Relaxed structures: Fm-3m YSe(100) on P43212 Cu2S(101)

3 cells of YSe(100) on 1 of Cu2S(101), with [011] along [010]; the film is strained by −2.3% and −3.1% in the plane and +0.6% along its normal. The learned potential PET-MAD placed the film on the substrate, for up to three pairs of terminations. DFT then relaxed up to 6 Å on each side of the interface, with the rest of the substrate held and the rest of the film rigid, and the same atoms of each slab alone.

The interface (48 Cu, 24 S, 15 Se and 15 Y atoms), relaxed in r2SCAN+rVV10:
102
Lattice="3.9683 0 0 0 11.8035 0 0 0 50.4" pbc="T T F"
S 2.312 8.39 7.214
Cu 0.335 9.281 7.603
S 0.281 11.798 8.201
Cu 2.308 10.469 8.389
Cu 2.368 1.155 8.514
Cu 3.381 7.188 8.656
S 1.907 3.257 8.987
Cu 3.878 4.151 9.479
Cu 1.49 8.325 9.751
Cu 0.446 1.541 10.051
Cu 0.301 10.56 10.14
S 0.519 6.276 10.256
Cu 2.539 5.673 11.11
Cu 2.267 3.015 11.21
S 2.293 9.864 11.208
Cu 3.635 7.995 11.611
Cu 1.633 0.177 11.909
S 3.648 1.327 12.154
S 1.974 4.513 12.978
Cu 0.005 5.604 13.292
Cu 1.332 9.548 13.293
Cu 0.652 2.766 13.607
S 0.01 7.798 13.913
Cu 3.963 11.735 13.932
Cu 1.979 7.152 14.846
S 1.994 11.089 14.866
Cu 2.636 4.317 15.171
Cu 1.99 1.479 15.486
Cu 3.316 9.338 15.486
S 3.958 2.57 15.8
S 1.974 5.847 16.715
Cu 0.005 6.938 17.029
Cu 1.332 10.882 17.03
Cu 0.652 4.1 17.344
S 0.01 9.132 17.65
Cu 3.963 1.265 17.669
S 1.994 0.62 18.603
Cu 1.979 8.486 18.583
Cu 2.636 5.651 18.909
Cu 1.99 2.813 19.224
Cu 3.316 10.672 19.223
S 3.958 3.904 19.537
S 1.974 7.182 20.453
Cu 1.332 0.413 20.767
Cu 0.005 8.272 20.766
Cu 0.652 5.434 21.081
Cu 3.963 2.599 21.407
S 0.01 10.466 21.387
S 1.994 1.954 22.34
Cu 1.979 9.82 22.321
Cu 2.636 6.985 22.646
Cu 3.316 0.203 22.96
Cu 1.99 4.147 22.961
S 3.958 5.238 23.275
S 1.452 8.428 23.943
Cu 1.435 2.204 24.489
Cu 3.464 7.73 24.829
Cu 1.417 5.747 25.095
Cu 1.885 10.379 25.122
S 3.834 11.542 25.125
Cu 3.427 4.052 25.272
Cu 3.212 1.66 26.183
Cu 1.558 7.804 26.351
Cu 3.8 9.578 26.487
S 1.237 2.828 26.599
Cu 3.417 6.205 26.666
Cu 1.4 4.982 27.468
Cu 1.89 10.366 27.838
Cu 1.034 0.979 27.928
S 0.916 8.504 28.358
S 3.027 0.227 28.676
S 3.258 5.329 28.799
Y 2.934 7.872 30.039
Y 2.979 4.262 31.191
Y 2.941 0.104 31.332
Se 0.973 2.204 31.295
Se 0.948 9.85 31.451
Se 1.004 6.277 31.573
Y 0.96 2.148 34.238
Se 2.949 4.13 34.215
Se 2.943 0.188 34.267
Se 2.947 8.065 34.32
Y 0.959 10.039 34.292
Y 0.967 6.1 34.366
Y 2.947 0.194 37.21
Se 0.963 2.162 37.21
Y 2.947 4.129 37.21
Se 0.963 6.096 37.21
Y 2.947 8.063 37.21
Se 0.963 10.03 37.21
Se 2.945 0.188 40.002
Se 2.945 4.122 40.002
Se 2.945 8.057 40.002
Y 0.962 2.154 40.198
Y 0.962 6.088 40.198
Y 0.962 10.023 40.198
Y 2.946 0.19 42.741
Y 2.946 4.125 42.741
Y 2.946 8.059 42.741
Se 0.962 2.158 43.205
Se 0.962 6.093 43.205
Se 0.962 10.027 43.205

The slab of P43212 Cu2S(101) alone (48 Cu and 24 S atoms), relaxed in r2SCAN+rVV10:
72
Lattice="3.9683 0 0 0 11.8035 0 0 0 35.84" pbc="T T F"
S 2.312 8.39 7.002
Cu 0.335 9.281 7.39
S 0.281 11.798 7.989
Cu 2.308 10.469 8.176
Cu 2.368 1.155 8.302
Cu 3.381 7.188 8.443
S 1.907 3.257 8.774
Cu 3.878 4.151 9.267
Cu 1.49 8.325 9.539
Cu 0.446 1.541 9.839
Cu 0.301 10.56 9.928
S 0.519 6.276 10.044
Cu 2.539 5.673 10.897
Cu 2.267 3.015 10.997
S 2.293 9.864 10.995
Cu 3.635 7.995 11.398
Cu 1.633 0.177 11.696
S 3.648 1.327 11.941
S 1.974 4.513 12.766
Cu 0.005 5.604 13.079
Cu 1.332 9.548 13.08
Cu 0.652 2.766 13.394
S 0.01 7.798 13.7
Cu 3.963 11.735 13.72
Cu 1.979 7.152 14.634
S 1.994 11.089 14.653
Cu 2.636 4.317 14.959
Cu 1.99 1.479 15.274
Cu 3.316 9.338 15.273
S 3.958 2.57 15.587
S 1.974 5.847 16.503
Cu 0.005 6.938 16.817
Cu 1.332 10.882 16.817
Cu 0.652 4.1 17.132
S 0.01 9.132 17.437
Cu 3.963 1.265 17.457
S 1.994 0.62 18.39
Cu 1.979 8.486 18.371
Cu 2.636 5.651 18.696
Cu 1.99 2.813 19.011
Cu 3.316 10.672 19.01
S 3.958 3.904 19.325
S 1.974 7.182 20.24
Cu 1.332 0.413 20.555
Cu 0.005 8.272 20.554
Cu 0.652 5.434 20.869
Cu 3.963 2.599 21.194
S 0.01 10.466 21.175
S 1.994 1.954 22.128
Cu 1.979 9.82 22.108
Cu 2.636 6.985 22.433
Cu 3.316 0.203 22.748
Cu 1.99 4.147 22.748
S 3.958 5.238 23.062
S 1.67 8.421 23.896
Cu 3.62 9.558 24.138
Cu 1.603 1.754 24.421
Cu 0.29 6.734 24.838
S 0.311 11.675 24.833
Cu 0.534 4.082 24.937
S 2.483 3.452 25.777
Cu 2.282 10.953 25.913
Cu 2.443 8.187 25.998
Cu 3.463 1.394 26.291
Cu 1.859 5.579 26.553
S 3.857 6.479 27.066
Cu 1.415 2.552 27.404
Cu 0.411 8.575 27.532
Cu 0.332 11.094 27.633
S 2.278 9.735 27.867
Cu 2.326 0.464 28.435
S 0.332 1.359 28.843

The strained slab of Fm-3m YSe(100) alone (15 Se and 15 Y atoms), relaxed in r2SCAN+rVV10:
30
Lattice="3.9683 0 0 0 11.8035 0 0 0 25.6" pbc="T T F"
Se 0.916 2.121 6.665
Se 0.916 6.056 6.665
Se 0.916 9.99 6.665
Y 2.9 0.154 7.269
Y 2.9 4.088 7.269
Y 2.9 8.023 7.269
Y 0.916 2.121 9.672
Y 0.916 6.056 9.672
Y 0.916 9.99 9.672
Se 2.9 0.154 10.032
Se 2.9 4.088 10.032
Se 2.9 8.023 10.032
Y 2.901 0.157 12.808
Se 0.917 2.124 12.808
Y 2.901 4.091 12.808
Se 0.917 6.058 12.808
Y 2.901 8.026 12.808
Se 0.917 9.993 12.808
Se 2.899 0.15 15.6
Se 2.899 4.085 15.6
Se 2.899 8.019 15.6
Y 0.916 2.116 15.796
Y 0.916 6.051 15.796
Y 0.916 9.985 15.796
Y 2.9 0.153 18.339
Y 2.9 4.087 18.339
Y 2.9 8.021 18.339
Se 0.916 2.12 18.802
Se 0.916 6.055 18.802
Se 0.916 9.989 18.802
